Relaxed structures from a DFT study of interstitial H near the interface of Si3N4 on the polar faces of GaN

They can include metastable forms and reference structures, such as a clean host or a free molecule. Learned potentials proposed many of the starting structures, and made any amorphous part.

A periodic cell (Ga150H43N292Si100, charge -1), relaxed in HSE06:
585
Lattice="11.0371 11.4701 0 -11.9201 11.4701 0 -0.2932 -0.2245 23.9293" pbc="T T T"
H -4.267 10.316 0.028
H 7.307 10.385 0.058
N -1.766 12.703 0.449
N 0.025 6.613 0.536
N -0.423 18.113 0.536
N -2.304 4.392 0.702
N 9.598 12.759 0.697
N -2.743 15.881 0.681
N -5.804 16.449 0.746
N 0.774 3.548 0.835
N 2.154 8.854 0.842
N -0.95 9.631 0.792
N -7.189 11.095 0.775
N 4.291 11.086 0.782
N -4.933 13.437 0.819
N -8.089 14.181 0.819
N 3.375 14.19 0.843
N 0.308 15.043 0.832
N 5.682 16.453 0.772
N -1.418 21.136 0.842
N 3.048 5.772 0.891
N -3.183 7.358 0.93
N -6.227 8.086 0.903
N 5.253 8.078 0.903
N -10.265 11.926 0.935
N 1.232 11.903 0.867
N 6.507 13.452 0.872
N 2.601 17.257 0.894
N -3.629 18.835 0.928
N 1.702 20.344 0.85
N -4.073 10.406 1.013
N 7.402 10.414 1.059
Ga -1.349 7.828 1.344
Ga -2.258 10.97 1.317
Ga -3.188 13.974 1.25
Ga 8.251 13.97 1.337
Ga 0.338 1.686 1.419
Ga -0.529 4.846 1.409
Ga 4.744 6.261 1.413
Ga 1.768 7.023 1.365
Ga 0.829 10.181 1.395
Ga 9.202 11.01 1.424
Ga -0.047 13.157 1.362
Ga -6.243 14.644 1.397
Ga 5.217 14.656 1.437
Ga -0.978 16.358 1.41
Ga -4.089 17.038 1.443
Ga 4.305 17.736 1.416
Ga 1.325 18.513 1.37
Ga -1.803 19.33 1.354
Ga 0.37 21.668 1.419
Ga 2.57 4.073 1.461
Ga -3.632 5.558 1.456
Ga -7.579 9.347 1.497
Ga 3.905 9.337 1.498
Ga -5.405 11.744 1.452
Ga 6.069 11.75 1.474
Ga -8.562 12.382 1.464
Ga 2.924 12.372 1.455
Ga 2.125 15.56 1.466
Ga -4.488 8.615 1.561
Ga 6.986 8.625 1.563
N -0.522 4.829 3.341
N -1.381 7.845 3.312
N -2.268 10.939 3.299
N -0.098 13.217 3.34
N -3.131 13.978 3.27
N -0.964 16.308 3.334
N -1.826 19.319 3.323
N 0.338 1.751 3.398
N 2.562 4 3.411
N -3.614 5.556 3.385
N 4.807 6.318 3.387
N 1.68 7.089 3.355
N -7.58 9.369 3.418
N 3.896 9.365 3.419
N 0.803 10.123 3.369
N 9.199 10.934 3.387
N -5.396 11.668 3.406
N 6.073 11.667 3.433
N -8.449 12.423 3.418
N 3.021 12.421 3.41
N 8.315 13.992 3.354
N -6.277 14.734 3.364
N 5.185 14.743 3.398
N 2.112 15.476 3.411
N -4.056 17.022 3.37
N 4.364 17.793 3.39
N 1.238 18.565 3.359
N 0.358 21.594 3.395
N -4.485 8.617 3.467
N 6.989 8.614 3.473
Ga 0.795 3.515 4.015
Ga -2.28 4.279 4.005
Ga 3.015 5.805 3.975
Ga -0.063 6.596 4.014
Ga -3.136 7.337 4.016
Ga 2.11 8.859 4.023
Ga -0.959 9.644 3.975
Ga -4.032 10.43 4.007
Ga 7.433 10.426 4.04
Ga -10.249 11.928 3.995
Ga 1.229 11.923 3.985
Ga -1.839 12.709 3.99
Ga 9.626 12.72 4.031
Ga -4.918 13.471 3.951
Ga 6.542 13.473 3.989
Ga -8.027 14.208 4.032
Ga 3.439 14.208 4.039
Ga 0.347 14.985 3.998
Ga -2.72 15.743 3.975
Ga -5.826 16.501 4.016
Ga 5.651 16.508 4.029
Ga 2.572 17.281 3.979
Ga -0.506 18.075 4.019
Ga -3.581 18.807 4.016
Ga 1.67 20.336 4.031
Ga -1.402 21.115 4.008
Ga -6.259 8.088 4.059
Ga 5.218 8.083 4.06
Ga -7.144 11.161 4.062
Ga 4.327 11.158 4.067
N 3.015 5.806 5.946
N -0.959 9.647 5.937
N -4.919 13.458 5.927
N -2.713 15.746 5.93
N 2.573 17.276 5.949
N -1.397 1.227 5.995
N 0.804 3.517 5.972
N -2.271 4.285 5.958
N -0.074 6.583 5.965
N -3.143 7.347 5.961
N -6.258 8.097 5.995
N 5.217 8.095 5.997
N -9.353 8.874 5.981
N 2.121 8.874 5.973
N -4.031 10.415 5.96
N 7.438 10.412 5.989
N -7.14 11.16 6.006
N 4.328 11.158 6.012
N -10.237 11.928 5.976
N 1.236 11.927 5.962
N -1.835 12.694 5.955
N 6.547 13.458 5.961
N -8.023 14.214 5.984
N 3.446 14.213 5.989
N 0.357 14.982 5.955
N -5.811 16.503 5.96
N 5.666 16.507 5.973
N -0.516 18.052 5.967
N -3.585 18.814 5.962
N -1.398 21.114 5.965
Ga 0.374 1.734 6.632
Ga -2.73 2.498 6.598
Ga 2.572 4.026 6.603
Ga -0.505 4.793 6.602
Ga -3.603 5.559 6.574
Ga 4.776 6.298 6.597
Ga 1.705 7.084 6.592
Ga -1.382 7.877 6.602
Ga -4.481 8.626 6.578
Ga 6.994 8.621 6.586
Ga -7.589 9.371 6.615
Ga 3.884 9.369 6.616
Ga -10.674 10.152 6.629
Ga 0.8 10.151 6.619
Ga -2.27 10.911 6.609
Ga 9.205 10.911 6.624
Ga -5.366 11.68 6.598
Ga 6.103 11.679 6.615
Ga -8.48 12.436 6.625
Ga 2.992 12.435 6.628
Ga -0.07 13.202 6.621
Ga -3.165 13.964 6.581
Ga -6.252 14.714 6.59
Ga 5.217 14.718 6.602
Ga 2.124 15.496 6.602
Ga -0.95 16.259 6.591
Ga -4.043 17.023 6.562
Ga 4.334 17.772 6.602
Ga 1.264 18.554 6.595
Ga -1.826 19.344 6.609
N -3.606 5.569 8.511
N 4.784 6.287 8.546
N 1.712 7.088 8.536
N -4.485 8.627 8.523
N 6.991 8.623 8.529
N -3.165 13.967 8.535
N -6.255 14.706 8.541
N -0.934 16.259 8.543
N -4.044 17.033 8.5
N 1.271 18.555 8.537
N 0.387 1.729 8.606
N -2.729 2.501 8.552
N 2.576 4.019 8.561
N -0.49 4.793 8.553
N -6.696 6.289 8.551
N -1.374 7.904 8.553
N -7.587 9.355 8.555
N 3.886 9.355 8.556
N -10.665 10.146 8.6
N 0.81 10.147 8.591
N -2.268 10.908 8.571
N 9.208 10.907 8.585
N -5.374 11.664 8.561
N 6.097 11.663 8.575
N -8.475 12.435 8.581
N 2.997 12.436 8.583
N -0.058 13.198 8.595
N 5.216 14.71 8.553
N 2.129 15.49 8.561
N -1.817 19.37 8.559
Ga -2.278 4.304 9.132
Ga -0.057 6.602 9.143
Ga -3.148 7.356 9.126
Ga -6.246 8.081 9.144
Ga 5.228 8.081 9.141
Ga -2.72 15.769 9.127
Ga -0.499 18.068 9.14
Ga -3.591 18.821 9.124
Ga -1.397 1.228 9.195
Ga 0.832 3.515 9.243
Ga -5.356 5.018 9.164
Ga 3.01 5.801 9.197
Ga -9.346 8.856 9.219
Ga 2.128 8.858 9.222
Ga -4.038 10.397 9.189
Ga 7.437 10.396 9.194
Ga -7.161 11.139 9.178
Ga 4.311 11.139 9.183
Ga -1.838 12.697 9.192
Ga -4.93 13.448 9.185
Ga 6.542 13.45 9.192
Ga -8.025 14.22 9.214
Ga 3.448 14.22 9.22
Ga 0.387 14.984 9.24
Ga -5.795 16.486 9.154
Ga 2.568 17.269 9.202
Ga -0.937 9.678 9.285
Ga -10.215 11.912 9.284
Ga 1.258 11.91 9.282
Ga -1.378 21.147 9.288
N -3.133 7.375 11.041
N -3.577 18.842 11.038
N -1.417 1.242 11.134
N -2.279 4.343 11.054
N -5.336 4.98 11.115
N 3.006 5.804 11.142
N -0.059 6.634 11.062
N -6.228 8.04 11.081
N 5.245 8.046 11.076
N -7.196 11.086 11.114
N 4.276 11.088 11.119
N -1.858 12.71 11.132
N -2.722 15.807 11.051
N -5.778 16.45 11.104
N 2.566 17.269 11.148
N -0.501 18.1 11.059
N 0.831 3.529 11.238
N -9.327 8.824 11.173
N 2.143 8.831 11.18
N -4.047 10.39 11.159
N 7.426 10.392 11.162
N -4.925 13.428 11.151
N 6.546 13.429 11.158
N -8.022 14.224 11.168
N 3.452 14.224 11.175
N 0.387 14.996 11.236
N -0.926 9.739 11.319
N -10.201 11.894 11.264
N 1.272 11.893 11.26
N -1.366 21.208 11.32
Ga -2.709 2.565 11.687
Ga -0.516 4.866 11.653
Ga -3.606 5.621 11.722
Ga -6.679 6.246 11.713
Ga 4.8 6.25 11.699
Ga -1.387 7.893 11.737
Ga -4.477 8.583 11.71
Ga 6.999 8.583 11.703
Ga 3.929 9.277 11.749
Ga -5.441 11.624 11.715
Ga 6.032 11.625 11.72
Ga -3.146 14.031 11.695
Ga -0.96 16.333 11.651
Ga -4.049 17.088 11.716
Ga -1.829 19.362 11.732
Ga 0.352 1.711 11.843
Ga 1.676 7.05 11.818
Ga -7.545 9.274 11.75
Ga -0.09 13.179 11.845
Ga -6.252 14.683 11.768
Ga 5.222 14.683 11.778
Ga 1.233 18.517 11.814
Ga 2.61 4.052 11.917
Ga -2.35 10.999 11.866
Ga 9.126 10.999 11.863
Ga -8.428 12.429 11.86
Ga 3.043 12.429 11.865
Ga 2.164 15.52 11.926
Ga -10.542 10.096 11.999
Ga 0.927 10.102 12.009
H 0.201 1.528 13.385
H -8.162 12.582 13.44
H 3.281 12.575 13.446
H -0.228 12.984 13.388
N -2.55 2.954 13.534
N -5.797 11.474 13.548
N -2.965 14.414 13.547
N -0.677 5.193 13.587
N -3.387 5.771 13.637
N -6.453 6.083 13.607
N 5.028 6.098 13.588
N -1.478 7.811 13.634
N -4.486 8.269 13.599
N 6.988 8.272 13.59
N 5.666 11.482 13.555
N -1.12 16.658 13.583
N -3.832 17.233 13.63
N -1.923 19.271 13.626
N 1.403 7.125 13.74
N -7.404 8.656 13.739
N 4.058 8.673 13.74
N 0.961 18.585 13.736
N 2.969 4.281 13.788
N 2.513 15.741 13.803
N -9.869 9.793 13.926
N -2.88 11.46 13.934
N 8.582 11.463 13.922
N -6.324 14.595 13.858
N 5.137 14.59 13.877
H -0.007 4.533 14.006
N 1.563 9.808 13.964
H -0.454 15.994 14.005
Si -2.32 4.565 14.077
H -7.206 9.589 14.127
H 4.264 9.606 14.126
H -5.353 14.847 14.071
H 6.108 14.843 14.088
Si -2.759 16.035 14.077
Si -3.518 18.876 14.148
Si -3.07 7.409 14.158
Si -5.971 7.592 14.199
Si 5.499 7.604 14.188
Si -0.215 6.83 14.268
Si -7.347 16.114 14.342
Si -0.658 18.293 14.26
H 0.49 2.666 14.44
Si 4.115 16.105 14.365
Si 2.384 8.333 14.484
H -2.143 10.966 14.485
H 9.332 10.973 14.464
H 0.022 14.118 14.466
Si 1.958 19.784 14.474
Si -4.505 11.172 14.622
Si 6.965 11.176 14.62
Si -6.293 12.802 14.581
Si 5.178 12.805 14.594
Si -3.065 13.179 14.709
Si 8.405 13.184 14.689
N 0.589 3.399 15.145
Si -10.538 10.583 15.212
N 0.12 14.865 15.155
Si 2.208 3.913 15.265
Si 0.9 10.589 15.262
N -4.641 12.837 15.279
N 6.834 12.841 15.286
Si 1.74 15.377 15.275
N -10.352 12.262 15.447
N 1.087 12.265 15.516
N -1.207 22.098 15.588
N -2.257 4.306 15.741
N -0.801 10.64 15.687
N -2.705 15.787 15.742
N -1.339 1.833 15.835
N -8.512 14.215 15.824
N -5.772 7.638 15.908
N 5.695 7.65 15.897
N -3 7.846 15.865
N -4.874 10.168 15.928
N 6.594 10.171 15.923
N -7.238 11.933 15.892
N 4.225 11.936 15.906
N -1.804 13.301 15.904
N 2.929 14.207 15.851
N -3.451 19.318 15.851
N -0.376 6.781 16.016
N -0.829 18.243 16.004
N -7.184 16.31 16.064
N 4.263 16.294 16.095
Si -0.065 0.79 16.191
Si -0.835 3.45 16.153
N -8.66 8.02 16.163
N 2.81 8.039 16.171
Si -8.871 12.65 16.245
Si -1.296 14.924 16.172
Si -0.532 12.266 16.29
Si 2.587 12.645 16.284
H -2.407 5.095 16.354
N 1.98 5.25 16.404
Si -4.431 8.582 16.445
Si 7.041 8.584 16.436
H -2.866 16.573 16.356
N 1.512 16.719 16.404
Si -1.662 7.567 16.907
Si -7.092 7.921 16.901
Si 4.385 7.931 16.898
N -10.176 10.012 16.854
N 1.29 10.018 16.899
Si -6.191 10.865 16.921
Si 5.279 10.862 16.92
Si -7.331 14.815 16.95
Si -2.107 19.05 16.886
Si 4.091 14.805 16.991
H -5.445 13.518 17.068
H 5.968 13.514 17.069
Si 3.483 5.391 17.191
Si 0.516 5.742 17.151
Si 3.005 16.86 17.208
Si 0.054 17.218 17.152
Si -0.8 21.664 17.229
Si -0.361 10.189 17.308
N -7.229 9.573 17.505
N 4.247 9.577 17.519
N -0.388 4.218 17.587
Si -8.962 9.158 17.583
Si 2.516 9.158 17.6
N -0.842 15.678 17.611
N -6.185 13.832 17.695
N 5.246 13.819 17.724
H -4.66 6.05 17.846
H -5.09 17.505 17.823
N -0.129 0.315 17.885
N -1.17 8.9 17.945
N -9.324 12.833 17.878
N 2.155 12.823 17.93
N -1.603 20.387 17.898
N -0.579 11.778 18.01
N -2.068 6.413 18.095
N 4.088 6.698 18.095
N 7.08 8.767 18.147
N -2.506 17.903 18.081
N 3.63 18.162 18.103
N 3.573 4.004 18.18
N -4.393 8.764 18.157
N -5.088 11.588 18.182
N 6.397 11.582 18.17
N 3.057 15.469 18.208
H -9.893 12.109 18.288
H 1.617 12.079 18.345
H 8.303 13.645 18.354
N 0.614 6.73 18.591
N 0.17 18.223 18.576
Si -3.544 5.985 18.805
H -3.223 13.63 18.84
Si -3.976 17.459 18.785
N -1.879 2.218 18.897
Si -4.118 10.362 18.887
Si 7.382 10.364 18.872
Si -9.153 14.19 18.899
Si 2.236 14.194 18.948
Si -1.427 3.881 19.003
N -2.252 13.68 19.124
Si -1.841 15.361 19.05
Si 5.467 12.736 19.154
Si -6.063 12.767 19.162
Si -1.105 0.743 19.277
N -3.119 4.427 19.349
N -9.357 8.844 19.32
N 2.114 8.841 19.332
N -3.541 15.902 19.34
Si -0.896 6.477 19.384
N 8.995 10.699 19.412
Si -1.552 12.145 19.424
Si -1.344 18 19.37
N -2.497 10.663 19.498
Si -1.371 9.275 19.647
Si -1.801 20.8 19.603
Si -4.965 8.113 19.722
Si 6.518 8.128 19.715
Si 4.296 6.276 19.82
Si 3.843 17.735 19.825
Si 1.614 7.258 19.936
Si 1.169 18.739 19.927
N 1.469 3.072 19.953
N -6.908 11.343 19.965
N 4.542 11.396 19.959
N -7.927 13.672 19.984
N 0.86 14.497 19.971
N -0.524 4.925 20.057
N 3.374 13.755 20.131
N -0.974 16.461 20.067
N -6.472 16.365 20.176
N 4.991 16.358 20.182
N -4.411 18.323 20.231
N 2.591 5.87 20.268
N -3.975 6.846 20.253
N -1.573 7.744 20.323
N -6.573 7.91 20.272
N 4.911 7.924 20.266
N -4.819 9.731 20.329
N 6.667 9.752 20.322
N 2.126 17.33 20.269
N -2.022 19.272 20.299
Si -4.354 4.023 20.446
N -5.458 13.947 20.37
N 5.96 13.931 20.368
Si -4.785 15.524 20.439
N -9.732 11.794 20.453
N 1.699 11.782 20.505
Si 1.172 4.649 20.606
N -0.024 9.873 20.592
Si -9.757 10.073 20.552
Si 1.721 10.055 20.577
Si 0.69 16.131 20.612
N -0.465 21.4 20.551
Si -6.978 14.81 20.744
N -0.448 1.065 20.827
Si -6.687 9.714 20.809
Si 4.795 9.734 20.804
Si -8.111 12.159 20.784
Si 3.334 12.19 20.806
Si 4.462 14.821 20.765
Si 1.142 1.613 20.942
H -0.806 22.292 20.949
H -0.382 10.686 21.107
N -0.924 12.392 21.147
Si 0.692 13.065 21.057
Si -2.775 7.328 21.478
N 0.7 7.328 21.545
H 0.147 8.182 21.501
Si -3.22 18.835 21.456
N 0.251 18.839 21.536
H -0.293 19.7 21.49
N -8.34 9.875 21.668
N 3.143 9.882 21.665
Si -4.204 10.056 21.928
Si 7.274 10.059 21.943
N -4.1 4.257 22.184
N -3.539 11.718 22.162
N 7.995 11.654 22.223
N -4.56 15.786 22.177
N 0.784 4.785 22.314
N -3.266 8.703 22.331
N 8.175 8.686 22.345
H 7.214 12.304 22.316
N 0.333 16.301 22.321
N -2.367 17.488 22.344
N -1.923 5.96 22.351
N -5.943 10.116 22.414
N 5.53 10.131 22.403
N -7.422 15.08 22.382
N 4.082 15.09 22.422
N 1.674 2.254 22.492
H -4.348 12.262 22.477
N -7.827 12.399 22.456
N 3.627 12.398 22.482
Si -2.111 12.716 22.509
N 1.232 13.77 22.54
N -1.803 14.496 22.523
Si -1.523 1.041 22.634
N -1.318 2.916 22.588
H -5.953 6.092 22.561
H 5.45 6.108 22.551
Si -0.163 6.186 22.638
Si -0.61 17.709 22.636
Si -2.952 15.867 22.836
H -0.449 0.071 22.933
Si -2.483 4.299 22.852
Si -6.155 16.184 22.921
Si 5.364 16.165 22.95
Si 0.381 3.291 23.031
Si -7.426 10.815 22.951
Si 4.056 10.818 22.96
Si -8.516 13.849 23.025
Si 2.985 13.869 23.05
Si -0.067 14.822 23.039
H -1.312 9.388 23.702
H -3.526 7.293 23.85
H -6.479 7.919 23.815
H 5.004 7.914 23.815
H 1.917 8.632 23.751
H -3.969 18.795 23.849
H 1.459 20.13 23.76
H -1.781 20.946 23.753
